Relaxed structures from a DFT study of a free-standing 0.8 nm diameter [100] nanowire of Al3Sc (Pm-3m); 12 atoms per repeat

They can include metastable forms, forms that only their symmetry keeps from distorting, and reference structures, such as a clean host or a free molecule. Many lattices were held, and may come from another functional.

A wire (9 Al and 3 Sc atoms), relaxed in PBEsol:
12
Lattice="4.0866 0 0 0 17.5 0 0 -8.75 15.1554" pbc="T F F"
Al 0 5.412 4.535
Al 2.043 3.626 4.55
Sc 0 3.296 6.496
Sc 0 7.402 6.521
Al 2.043 5.372 6.565
Al 2.043 1.347 6.827
Al 2.043 7.288 8.52
Al 0 1.329 8.609
Al 2.043 3.364 8.571
Al 0 5.441 8.645
Al 2.043 5.312 10.493
Sc 0 3.313 10.601

A wire (9 Al and 3 Sc atoms, spin-polarized), relaxed in r2SCAN:
12
Lattice="4.0866 0 0 0 17.5 0 0 -8.75 15.1554" pbc="T F F"
Al 2.043 3.727 4.477
Al 0 5.45 4.539
Sc 0 3.234 6.432
Sc 0 7.426 6.537
Al 2.043 5.35 6.576
Al 2.043 1.274 6.924
Al 2.043 3.374 8.545
Al 2.043 7.27 8.547
Al 0 1.329 8.64
Al 0 5.411 8.618
Al 2.043 5.333 10.477
Sc 0 3.323 10.621
